Relaxed structures: P63/mmc Pt2Si3(0001) on Pm-3m ThTe(110)

10 cells of Pt2Si3(0001) on 6 of ThTe(110), with [1-100] along [1-11]; the film is strained by −1.3% and −3.3% in the plane and +1.9% along its normal. The learned potential PET-MAD placed the film on the substrate, for up to three pairs of terminations. DFT then relaxed up to 6 Å on each side of the interface, with the rest of the substrate held and the rest of the film rigid, and the same atoms of each slab alone.

The interface (40 Pt, 60 Si, 30 Te and 30 Th atoms), relaxed in r2SCAN+rVV10:
160
Lattice="3.852 5.4475 0 -15.4079 10.895 0 0 0 38.4" pbc="T T F"
Te -1.936 2.73 7.192
Te 1.916 2.73 7.192
Te -9.64 8.178 7.192
Te -5.788 8.178 7.192
Te -1.936 8.178 7.192
Te -9.64 13.625 7.192
Th -3.866 5.456 7.53
Th -0.014 5.456 7.53
Th 3.838 5.456 7.53
Th -11.57 10.903 7.53
Th -7.718 10.903 7.53
Th -3.866 10.903 7.53
Th -3.857 2.727 10.008
Th -0.005 2.727 10.008
Th -11.561 8.175 10.008
Th -7.709 8.175 10.008
Th -3.857 8.175 10.008
Th -11.561 13.622 10.008
Te -5.784 5.449 10.066
Te -1.932 5.449 10.066
Te 1.92 5.449 10.066
Te -13.488 10.896 10.066
Te -9.636 10.896 10.066
Te -5.784 10.896 10.066
Th 0 0 12.745
Te -1.926 2.724 12.745
Te 1.926 2.724 12.745
Th -7.704 5.447 12.745
Th -3.852 5.447 12.745
Th 0 5.448 12.745
Te -9.63 8.171 12.745
Te -5.778 8.171 12.745
Te -1.926 8.171 12.745
Th -11.556 10.895 12.745
Th -7.704 10.895 12.745
Te -9.63 13.619 12.745
Th -3.819 2.743 15.448
Te -5.741 5.457 15.353
Th -7.727 8.137 15.41
Te -13.532 10.84 15.427
Te -9.629 10.888 15.384
Th 0.028 2.681 15.499
Te 1.926 5.425 15.485
Te -1.901 5.463 15.51
Th -3.821 8.189 15.459
Te -5.804 10.879 15.458
Th -11.577 13.567 15.492
Th -7.728 13.613 15.483
Te -5.855 8.051 17.918
Te -1.803 8.429 18.001
Te -1.85 2.708 18.135
Te -9.709 8.14 18.085
Te -13.465 13.457 18.05
Te -9.647 13.593 18.123
Th -7.755 10.795 18.178
Th 0.214 5.276 18.548
Th -3.551 5.765 18.551
Th -11.548 16.3 18.584
Th -4.101 10.799 18.744
Th -11.347 10.864 19.155
Si -3.865 8.334 20.369
Si 2.139 4.228 20.78
Si -1.286 6.213 20.814
Si -6.997 7.023 20.812
Si -6.566 10.521 20.776
Si -1.454 2.464 20.921
Si -4.709 4.509 20.9
Si -13.49 11.201 20.919
Si -9.847 12.92 20.913
Si -10.114 8.754 20.965
Pt -8.9 10.771 21.451
Pt -0.292 0.534 21.744
Pt -0.111 4.275 21.703
Pt -3.091 10.167 21.731
Pt -12.102 13.09 21.695
Pt -3.46 6.462 21.76
Pt -9.14 6.81 21.828
Pt 0.152 7.952 21.762
Pt -12.314 9.181 21.79
Pt -5.653 8.594 21.871
Si -2.308 4.417 22.819
Si -7.665 12.514 22.825
Si -10.8 14.863 22.838
Si 1.07 2.323 22.852
Si 1.349 6.031 22.914
Si -1.942 8.217 22.938
Si -8.021 8.826 22.852
Si -11.231 11.044 23.003
Si -5.208 6.545 23.449
Si -4.796 10.394 23.525
Pt -9.156 10.854 24.343
Pt 0.303 4.256 24.438
Pt -12.248 12.977 24.446
Pt -0.204 0.469 24.467
Pt -3.172 2.624 24.454
Pt -6.388 4.719 24.496
Pt -2.871 6.389 24.467
Pt -9.643 6.97 24.512
Pt -6.155 8.584 24.537
Pt -12.719 9.247 24.486
Si -10.445 9.06 25.341
Si -1.04 2.495 25.391
Si 2.41 4.116 25.413
Si -4.16 4.582 25.392
Si -0.66 6.266 25.359
Si -7.389 6.751 25.405
Si -3.861 8.371 25.4
Si -7.02 10.621 25.423
Si -13.474 11.227 25.432
Si -10.028 12.821 25.369
Si -0.24 0.425 26.888
Si -3.321 2.604 26.888
Si 0.146 4.238 26.888
Si -6.403 4.783 26.888
Si -2.936 6.417 26.888
Si -9.484 6.962 26.888
Si -6.017 8.596 26.888
Si -12.566 9.141 26.888
Si -9.099 10.775 26.888
Si -12.181 12.954 26.888
Pt -1.127 2.439 27.826
Pt 2.34 4.074 27.826
Pt -4.208 4.618 27.826
Pt -0.742 6.253 27.826
Pt -7.29 6.797 27.826
Pt -3.823 8.432 27.826
Pt -10.372 8.976 27.826
Pt -6.905 10.611 27.826
Pt -13.453 11.155 27.826
Pt -9.986 12.79 27.826
Si 1.071 2.281 29.244
Si -2.01 4.46 29.244
Si 1.457 6.095 29.244
Si -5.092 6.639 29.244
Si -1.625 8.274 29.244
Si -8.173 8.818 29.244
Si -4.707 10.453 29.244
Si -11.255 10.997 29.244
Si -7.788 12.632 29.244
Si -10.87 14.81 29.244
Pt -1.126 2.443 30.573
Pt 2.34 4.077 30.573
Pt -4.208 4.622 30.573
Pt -0.741 6.256 30.573
Pt -7.29 6.801 30.573
Pt -3.823 8.435 30.573
Pt -10.371 8.98 30.573
Pt -6.904 10.614 30.573
Pt -13.453 11.159 30.573
Pt -9.986 12.793 30.573
Si -0.24 0.43 31.344
Si -3.321 2.609 31.344
Si 0.145 4.243 31.344
Si -6.403 4.788 31.344
Si -2.936 6.422 31.344
Si -9.484 6.967 31.344
Si -6.018 8.601 31.344
Si -12.566 9.146 31.344
Si -9.099 10.78 31.344
Si -12.181 12.959 31.344

The strained slab of P63/mmc Pt2Si3(0001) alone (40 Pt and 60 Si atoms), relaxed in r2SCAN+rVV10:
100
Lattice="3.852 5.4475 0 -15.4079 10.895 0 0 0 25.6" pbc="T T F"
Si -7.344 6.441 6.978
Si -1.271 2.162 8.188
Si 2.257 3.768 8.166
Si -4.456 4.462 8.212
Si -0.916 6.051 8.152
Si -4.015 8.345 8.191
Si -13.443 10.771 8.17
Si -9.926 12.414 8.182
Si -10.175 8.497 8.25
Si -6.712 10.188 8.276
Pt -9.025 6.491 8.716
Pt -6.285 7.871 8.66
Pt 0.005 4.013 8.837
Pt -6.709 4.851 8.758
Pt 3.572 5.573 8.849
Pt -12.173 12.621 8.836
Pt -3.128 6.293 8.867
Pt 0.328 7.879 8.868
Pt -8.951 10.41 8.922
Pt -8.574 14.191 8.861
Si -10.847 14.511 10.026
Si 1.03 2.042 10.05
Si 1.387 5.874 10.062
Si -1.799 8.115 10.125
Si -11.236 10.708 10.129
Si -2.098 4.248 10.159
Si -8.143 8.446 10.226
Si -7.809 12.35 10.315
Si -5.181 6.408 10.37
Si -4.694 10.291 10.526
Pt -6.001 8.468 11.53
Pt -0.15 0.442 11.576
Pt -3.11 2.439 11.577
Pt 0.326 4.151 11.566
Pt -6.308 4.572 11.579
Pt -2.822 6.234 11.58
Pt -9.531 6.867 11.561
Pt -12.63 9.146 11.572
Pt -9.198 10.751 11.619
Pt -12.146 12.982 11.562
Si -0.998 2.392 12.545
Si 2.45 4.051 12.54
Si -4.116 4.433 12.507
Si -0.641 6.138 12.502
Si -7.282 6.635 12.481
Si -3.798 8.245 12.5
Si -10.402 8.878 12.51
Si -6.942 10.469 12.491
Si -13.4 11.145 12.521
Si -9.981 12.754 12.525
Si -0.217 0.281 13.995
Si -3.298 2.46 13.995
Si 0.169 4.094 13.995
Si -6.38 4.639 13.995
Si -2.913 6.273 13.995
Si -9.461 6.818 13.995
Si -5.994 8.453 13.995
Si -12.543 8.997 13.995
Si -9.076 10.632 13.995
Si -12.158 12.81 13.995
Pt -1.104 2.296 14.933
Pt 2.363 3.93 14.933
Pt -4.186 4.475 14.933
Pt -0.719 6.109 14.933
Pt -7.267 6.654 14.933
Pt -3.8 8.288 14.933
Pt -10.349 8.833 14.933
Pt -6.882 10.467 14.933
Pt -13.43 11.012 14.933
Pt -9.963 12.646 14.933
Si 1.094 2.138 16.351
Si -1.987 4.317 16.351
Si 1.48 5.951 16.351
Si -5.069 6.496 16.351
Si -1.602 8.13 16.351
Si -8.15 8.675 16.351
Si -4.684 10.309 16.351
Si -11.232 10.854 16.351
Si -7.765 12.488 16.351
Si -10.847 14.667 16.351
Pt -1.103 2.3 17.68
Pt 2.363 3.934 17.68
Pt -4.185 4.479 17.68
Pt -0.718 6.113 17.68
Pt -7.266 6.658 17.68
Pt -3.8 8.292 17.68
Pt -10.348 8.837 17.68
Pt -6.881 10.471 17.68
Pt -13.43 11.016 17.68
Pt -9.963 12.65 17.68
Si -0.217 0.286 18.451
Si -3.298 2.465 18.451
Si 0.168 4.1 18.451
Si -6.38 4.644 18.451
Si -2.913 6.279 18.451
Si -9.461 6.823 18.451
Si -5.995 8.458 18.451
Si -12.543 9.002 18.451
Si -9.076 10.637 18.451
Si -12.158 12.816 18.451

The interface (40 Pt, 60 Si, 30 Te and 30 Th atoms), relaxed in r2SCAN+rVV10:
160
Lattice="3.852 5.4475 0 -15.4079 10.895 0 0 0 38.4" pbc="T T F"
Te -1.936 2.73 7.301
Te 1.916 2.73 7.301
Te -9.64 8.178 7.301
Te -5.788 8.178 7.301
Te -1.936 8.178 7.301
Te -9.64 13.625 7.301
Th -3.866 5.456 7.64
Th -0.014 5.456 7.64
Th 3.838 5.456 7.64
Th -11.57 10.903 7.64
Th -7.718 10.903 7.64
Th -3.866 10.903 7.64
Th -3.857 2.727 10.118
Th -0.005 2.727 10.118
Th -11.561 8.175 10.118
Th -7.709 8.175 10.118
Th -3.857 8.175 10.118
Th -11.561 13.622 10.118
Te -5.784 5.449 10.175
Te -1.932 5.449 10.175
Te 1.92 5.449 10.175
Te -13.488 10.896 10.175
Te -9.636 10.896 10.175
Te -5.784 10.896 10.175
Th 0 0 12.854
Te -1.926 2.724 12.854
Te 1.926 2.724 12.854
Th -7.704 5.447 12.854
Th -3.852 5.447 12.854
Th 0 5.448 12.854
Te -9.63 8.171 12.854
Te -5.778 8.171 12.854
Te -1.926 8.171 12.854
Th -11.556 10.895 12.854
Th -7.704 10.895 12.854
Te -9.63 13.619 12.854
Te -1.884 5.448 15.465
Th -3.888 8.118 15.525
Te -13.486 10.929 15.543
Te -5.817 10.864 15.472
Th -7.714 13.618 15.546
Th -3.871 2.741 15.59
Th 0.006 2.758 15.616
Te -5.81 5.414 15.609
Te 1.911 5.493 15.585
Th -7.743 8.149 15.567
Te -9.653 10.893 15.589
Th -11.558 13.649 15.574
Te -2.058 7.985 18.093
Te -9.596 13.611 18.11
Te -1.874 2.92 18.199
Te 2.019 2.902 18.203
Te -9.715 8.139 18.158
Te -5.861 8.1 18.184
Th -4.025 10.872 18.245
Th -11.499 10.895 18.425
Th 0.116 5.642 18.599
Th -7.756 10.784 18.865
Th -14.987 10.965 18.908
Th -4.323 5.129 18.963
Pt -9.841 7.019 20.716
Pt -12.96 12.722 20.722
Pt -0.949 3.788 20.774
Pt -6.699 8.477 20.822
Pt -9.765 14.29 20.797
Pt -6.928 5.258 20.892
Pt 2.39 5.952 20.91
Pt -0.365 7.786 20.891
Pt -9.906 11.062 20.904
Pt -2.948 6.4 21.087
Si -5.367 10.328 21.466
Si -12.191 10.626 21.506
Si 0.267 1.966 21.638
Si -2.417 8.647 21.622
Si -8.885 9.064 21.561
Si -8.238 12.609 21.566
Si -11.986 14.767 21.587
Si 0.198 5.63 21.691
Si -5.292 6.741 21.686
Si -3.041 4.129 21.767
Si -9.985 7.16 23.095
Si -12.963 12.758 23.127
Si -0.791 3.823 23.221
Si -6.638 8.684 23.175
Si -9.577 14.433 23.164
Si 2.639 5.671 23.309
Si -0.352 7.772 23.296
Si -3.241 10.441 23.301
Si -9.803 10.965 23.29
Si -3.504 6.316 23.451
Pt -12.068 10.745 24.033
Pt 0.265 1.9 24.116
Pt 0.388 5.672 24.129
Pt -2.477 8.336 24.134
Pt -8.797 8.967 24.089
Pt -5.478 10.565 24.057
Pt -8.29 12.658 24.086
Pt -11.735 14.535 24.106
Pt -2.945 4.11 24.177
Pt -5.73 6.738 24.155
Si -10.705 12.608 25.319
Si -1.938 2.211 25.426
Si -8.011 6.834 25.368
Si 1.519 3.883 25.452
Si -5.041 4.591 25.517
Si -1.629 6.173 25.493
Si -4.607 8.482 25.54
Si -14.211 10.95 25.463
Si -11.093 8.92 25.584
Si -7.635 10.606 25.588
Pt 0.28 2.212 26.836
Pt -2.801 4.391 26.836
Pt 0.666 6.025 26.836
Pt -5.883 6.57 26.836
Pt -2.416 8.204 26.836
Pt -8.964 8.749 26.836
Pt -5.497 10.383 26.836
Pt -12.046 10.928 26.836
Pt -8.579 12.562 26.836
Pt -11.661 14.741 26.836
Si -0.605 4.229 27.785
Si 2.861 5.863 27.785
Si -3.687 6.407 27.785
Si -0.22 8.042 27.785
Si -6.769 8.586 27.785
Si -3.302 10.221 27.785
Si -9.85 10.765 27.785
Si -6.383 12.4 27.785
Si -12.932 12.944 27.785
Si -9.465 14.579 27.785
Si 0.286 2.23 29.259
Si -2.796 4.409 29.259
Si 0.671 6.043 29.259
Si -5.877 6.588 29.259
Si -2.41 8.222 29.259
Si -8.959 8.767 29.259
Si -5.492 10.401 29.259
Si -12.04 10.946 29.259
Si -8.574 12.58 29.259
Si -11.655 14.759 29.259
Pt -0.597 4.248 30.279
Pt 2.869 5.883 30.279
Pt -3.679 6.427 30.279
Pt -0.212 8.062 30.279
Pt -6.761 8.606 30.279
Pt -3.294 10.241 30.279
Pt -9.842 10.785 30.279
Pt -6.375 12.42 30.279
Pt -12.924 12.964 30.279
Pt -9.457 14.599 30.279
Si -1.869 2.45 31.173
Si 1.597 4.084 31.173
Si -4.951 4.629 31.173
Si -1.484 6.263 31.173
Si -8.033 6.808 31.173
Si -4.566 8.442 31.173
Si -11.114 8.987 31.173
Si -7.647 10.621 31.173
Si -14.196 11.166 31.173
Si -10.729 12.8 31.173

The strained slab of P63/mmc Pt2Si3(0001) alone (40 Pt and 60 Si atoms), relaxed in r2SCAN+rVV10:
100
Lattice="3.852 5.4475 0 -15.4079 10.895 0 0 0 24" pbc="T T F"
Pt -0.794 3.881 6.879
Pt -7.443 5.321 6.916
Pt -0.563 7.803 6.877
Pt -7.126 8.126 6.947
Pt -12.398 12.911 6.918
Pt -9.859 14.144 6.948
Pt -1.286 0.951 6.954
Pt -3.163 6.363 6.954
Pt -9.717 6.929 6.95
Pt -10.124 11.302 6.95
Si 0.701 2.165 7.292
Si -2.68 8.642 7.281
Si -5.441 6.516 7.397
Si -9.192 9.201 7.387
Si -5.809 10.026 7.359
Si -12.358 10.572 7.359
Si -8.156 12.556 7.39
Si -11.938 15.197 7.396
Si -3.035 4.086 7.5
Si 0.377 5.759 7.501
Si -0.681 4.068 9.195
Si 2.699 5.98 9.239
Si -3.6 6.347 9.238
Si -0.425 7.971 9.193
Si -6.852 8.521 9.227
Si -3.385 10.323 9.189
Si -9.92 10.906 9.228
Si -6.304 12.434 9.229
Si -12.882 12.955 9.191
Si -9.576 14.534 9.227
Pt 0.341 2.154 10.049
Pt -2.88 4.242 10.036
Pt 0.473 5.958 10.036
Pt -5.823 6.563 10.018
Pt -2.569 8.296 10.05
Pt -9.027 8.885 10.036
Pt -5.577 10.349 10.02
Pt -12.127 10.897 10.021
Pt -8.507 12.605 10.036
Pt -11.765 14.851 10.019
Si -8.121 6.741 11.291
Si -10.828 12.742 11.291
Si -1.967 2.293 11.365
Si 1.479 4 11.419
Si -5.057 4.535 11.419
Si -1.666 6.165 11.364
Si -4.702 8.366 11.485
Si -11.205 8.921 11.468
Si -7.744 10.559 11.466
Si -14.286 11.058 11.484
Pt 0.209 2.185 12.766
Pt -2.873 4.364 12.766
Pt 0.594 5.999 12.766
Pt -5.954 6.543 12.766
Pt -2.488 8.178 12.766
Pt -9.036 8.722 12.766
Pt -5.569 10.357 12.766
Pt -12.117 10.901 12.766
Pt -8.651 12.536 12.766
Pt -11.732 14.714 12.766
Si -0.677 4.202 13.715
Si 2.79 5.836 13.715
Si -3.759 6.381 13.715
Si -0.292 8.015 13.715
Si -6.84 8.56 13.715
Si -3.374 10.194 13.715
Si -9.922 10.739 13.715
Si -6.455 12.373 13.715
Si -13.004 12.918 13.715
Si -9.537 14.552 13.715
Si 0.214 2.203 15.189
Si -2.867 4.382 15.189
Si 0.599 6.016 15.189
Si -5.949 6.561 15.189
Si -2.482 8.195 15.189
Si -9.03 8.74 15.189
Si -5.564 10.374 15.189
Si -12.112 10.919 15.189
Si -8.645 12.553 15.189
Si -11.727 14.732 15.189
Pt -0.669 4.222 16.209
Pt 2.798 5.856 16.209
Pt -3.751 6.401 16.209
Pt -0.284 8.035 16.209
Pt -6.832 8.58 16.209
Pt -3.365 10.214 16.209
Pt -9.914 10.759 16.209
Pt -6.447 12.393 16.209
Pt -12.995 12.938 16.209
Pt -9.529 14.572 16.209
Si -1.941 2.423 17.103
Si 1.526 4.058 17.103
Si -5.023 4.602 17.103
Si -1.556 6.237 17.103
Si -8.104 6.781 17.103
Si -4.637 8.415 17.103
Si -11.186 8.96 17.103
Si -7.719 10.595 17.103
Si -14.267 11.139 17.103
Si -10.801 12.774 17.103

The interface (40 Pt, 60 Si, 30 Te and 30 Th atoms), relaxed in r2SCAN+rVV10:
160
Lattice="3.852 5.4475 0 -15.4079 10.895 0 0 0 38.4" pbc="T T F"
Te -1.936 2.73 7.237
Te 1.916 2.73 7.237
Te -9.64 8.178 7.237
Te -5.788 8.178 7.237
Te -1.936 8.178 7.237
Te -9.64 13.625 7.237
Th -3.866 5.456 7.575
Th -0.014 5.456 7.575
Th 3.838 5.456 7.575
Th -11.57 10.903 7.575
Th -7.718 10.903 7.575
Th -3.866 10.903 7.575
Th -3.857 2.727 10.053
Th -0.005 2.727 10.053
Te -5.784 5.449 10.11
Te -1.932 5.449 10.11
Te 1.92 5.449 10.11
Th -11.561 8.175 10.053
Th -7.709 8.175 10.053
Th -3.857 8.175 10.053
Te -13.488 10.896 10.11
Te -9.636 10.896 10.11
Te -5.784 10.896 10.11
Th -11.561 13.622 10.053
Th 0 0 12.79
Te -1.926 2.724 12.79
Te 1.926 2.724 12.79
Th -7.704 5.447 12.79
Th -3.852 5.447 12.79
Th 0 5.448 12.79
Te -9.63 8.171 12.79
Te -5.778 8.171 12.79
Te -1.926 8.171 12.79
Th -11.556 10.895 12.79
Th -7.704 10.895 12.79
Te -9.63 13.619 12.79
Te -9.658 10.898 15.332
Te -5.782 5.476 15.415
Th -0.011 2.739 15.52
Th -3.851 2.78 15.511
Te -1.89 5.488 15.459
Te 1.925 5.453 15.474
Th -7.684 8.249 15.483
Th -3.832 8.198 15.536
Te -13.511 10.834 15.543
Te -5.714 10.964 15.511
Th -11.561 13.571 15.483
Th -7.707 13.602 15.528
Te -1.96 2.865 18.058
Te -1.889 8.173 18.109
Te -5.718 8.303 18.116
Te -9.48 8.487 18.059
Te -9.768 13.293 18.081
Te -13.513 13.54 18.077
Th -7.563 5.583 18.219
Th 3.568 5.597 18.47
Th 0.054 5.406 18.625
Th -12.008 10.508 18.705
Th -4.004 5.551 19.142
Th -7.278 11.383 19.173
Si 1.223 3.32 20.826
Si 1.586 6.907 20.77
Si -1.857 5.332 20.924
Si -5.072 7.606 20.909
Si -11.587 8.193 20.903
Si -1.591 9.051 20.869
Si -14.415 10.347 20.86
Si -4.787 11.299 20.876
Si -11.117 12.094 20.902
Si -8.241 9.543 21.017
Pt -0.048 1.476 21.814
Pt -6.331 5.693 21.757
Pt -3.207 3.514 21.874
Pt -11.996 14.086 21.909
Pt 0.251 5.239 22.03
Pt -2.856 7.333 21.951
Pt -5.968 9.501 22.028
Pt -12.339 10.192 21.995
Pt -8.972 11.771 21.966
Pt -9.452 7.809 22.068
Si -13.273 12.23 22.841
Si -1.023 3.411 22.896
Si 2.478 5.166 22.893
Si -4.145 5.531 22.884
Si -0.655 7.238 22.942
Si -7.215 7.671 22.922
Si -3.737 9.381 22.892
Si -9.809 13.821 22.9
Si -10.183 9.937 22.959
Si -6.837 11.494 23.022
Si -0.095 1.425 24.319
Si -6.306 5.725 24.326
Si -3.219 3.561 24.364
Si 0.256 5.21 24.448
Si -2.861 7.371 24.402
Si -12.442 10.164 24.427
Si -9.008 11.772 24.427
Si -12.051 14.001 24.352
Si -9.406 7.901 24.479
Si -5.932 9.533 24.456
Pt -1.031 3.395 25.349
Pt -4.118 5.573 25.338
Pt -3.718 9.401 25.344
Pt -13.326 12.196 25.32
Pt 2.47 5.091 25.355
Pt -0.659 7.232 25.365
Pt -7.192 7.73 25.366
Pt -10.262 9.954 25.389
Pt -6.822 11.554 25.424
Pt -9.883 13.797 25.357
Si 1.168 3.251 26.735
Si -1.914 5.43 26.735
Si 1.553 7.064 26.735
Si -4.996 7.609 26.735
Si -1.529 9.243 26.735
Si -8.077 9.788 26.735
Si -4.61 11.422 26.735
Si -11.159 11.967 26.735
Si -7.692 13.601 26.735
Si -10.774 15.78 26.735
Pt -1.032 3.416 28.108
Pt 2.434 5.051 28.108
Pt -4.114 5.595 28.108
Pt -0.647 7.23 28.108
Pt -7.196 7.774 28.108
Pt -3.729 9.409 28.108
Pt -10.277 9.953 28.108
Pt -6.81 11.588 28.108
Pt -13.359 12.132 28.108
Pt -9.892 13.767 28.108
Si -0.146 1.402 28.937
Si -3.228 3.581 28.937
Si 0.239 5.215 28.937
Si -6.309 5.76 28.937
Si -2.842 7.394 28.937
Si -9.391 7.939 28.937
Si -5.924 9.573 28.937
Si -12.472 10.118 28.937
Si -9.005 11.752 28.937
Si -12.087 13.931 28.937
Si -1.034 3.413 30.606
Si 2.433 5.047 30.606
Si -4.116 5.592 30.606
Si -0.649 7.226 30.606
Si -7.197 7.771 30.606
Si -3.731 9.405 30.606
Si -10.279 9.95 30.606
Si -6.812 11.584 30.606
Si -13.36 12.129 30.606
Si -9.894 13.763 30.606
Pt -0.148 1.397 31.287
Pt -3.229 3.576 31.287
Pt 0.237 5.21 31.287
Pt -6.311 5.755 31.287
Pt -2.844 7.389 31.287
Pt -9.393 7.934 31.287
Pt -5.926 9.568 31.287
Pt -12.474 10.113 31.287
Pt -9.008 11.747 31.287
Pt -12.089 13.926 31.287

The strained slab of P63/mmc Pt2Si3(0001) alone (40 Pt and 60 Si atoms), relaxed in r2SCAN+rVV10:
100
Lattice="3.852 5.4475 0 -15.4079 10.895 0 0 0 24" pbc="T T F"
Si 1.138 3.208 6.915
Si -1.943 5.388 6.915
Si 1.523 7.022 6.915
Si -5.025 7.567 6.915
Si -1.558 9.2 6.915
Si -8.106 9.745 6.915
Si -4.64 11.38 6.915
Si -11.188 11.925 6.915
Si -7.721 13.559 6.915
Si -10.803 15.738 6.915
Pt -0.134 1.409 7.77
Pt -3.215 3.589 7.77
Pt 0.251 5.223 7.77
Pt -6.297 5.767 7.77
Pt -2.83 7.402 7.77
Pt -9.379 7.946 7.77
Pt -5.912 9.581 7.77
Pt -12.46 10.125 7.77
Pt -8.993 11.76 7.77
Pt -12.075 13.939 7.77
Si -1.017 3.429 8.781
Si 2.45 5.063 8.781
Si -4.098 5.607 8.781
Si -0.632 7.242 8.781
Si -7.18 7.786 8.781
Si -3.713 9.421 8.781
Si -10.262 9.965 8.781
Si -6.795 11.6 8.781
Si -13.343 12.144 8.781
Si -9.877 13.779 8.781
Si -0.117 1.429 10.265
Si -3.199 3.608 10.265
Si 0.268 5.242 10.265
Si -6.28 5.787 10.265
Si -2.813 7.421 10.265
Si -9.362 7.966 10.264
Si -5.895 9.6 10.264
Si -12.443 10.145 10.264
Si -8.976 11.779 10.265
Si -12.058 13.958 10.264
Pt -1.002 3.445 11.195
Pt 2.464 5.079 11.195
Pt -4.084 5.624 11.195
Pt -0.617 7.258 11.195
Pt -7.165 7.803 11.195
Pt -3.699 9.437 11.195
Pt -10.247 9.981 11.195
Pt -6.78 11.616 11.195
Pt -13.329 12.161 11.195
Pt -9.862 13.795 11.195
Si -2.281 1.641 12.566
Si 1.185 3.275 12.566
Si -5.363 3.82 12.566
Si -1.896 5.454 12.566
Si -8.445 5.999 12.566
Si -4.978 7.633 12.566
Si -11.526 8.178 12.566
Si -8.059 9.812 12.566
Si -14.608 10.357 12.566
Si -11.141 11.991 12.566
Pt -1.015 3.44 13.939
Pt 2.452 5.075 13.939
Pt -4.096 5.619 13.939
Pt -0.629 7.253 13.939
Pt -7.178 7.798 13.939
Pt -3.711 9.432 13.939
Pt -10.259 9.977 13.939
Pt -6.793 11.611 13.939
Pt -13.341 12.156 13.939
Pt -9.874 13.79 13.939
Si -0.128 1.426 14.768
Si -3.21 3.605 14.768
Si 0.257 5.239 14.768
Si -6.291 5.784 14.768
Si -2.825 7.418 14.768
Si -9.373 7.963 14.768
Si -5.906 9.597 14.768
Si -12.454 10.142 14.768
Si -8.988 11.776 14.768
Si -12.069 13.955 14.768
Si -1.016 3.437 16.438
Si 2.45 5.071 16.438
Si -4.098 5.616 16.438
Si -0.631 7.25 16.438
Si -7.18 7.795 16.438
Si -3.713 9.429 16.438
Si -10.261 9.974 16.438
Si -6.794 11.608 16.438
Si -13.343 12.153 16.438
Si -9.876 13.787 16.438
Pt -0.13 1.421 17.119
Pt -3.212 3.6 17.119
Pt 0.255 5.234 17.119
Pt -6.293 5.779 17.119
Pt -2.827 7.413 17.119
Pt -9.375 7.958 17.119
Pt -5.908 9.592 17.119
Pt -12.457 10.137 17.119
Pt -8.99 11.771 17.119
Pt -12.071 13.95 17.119
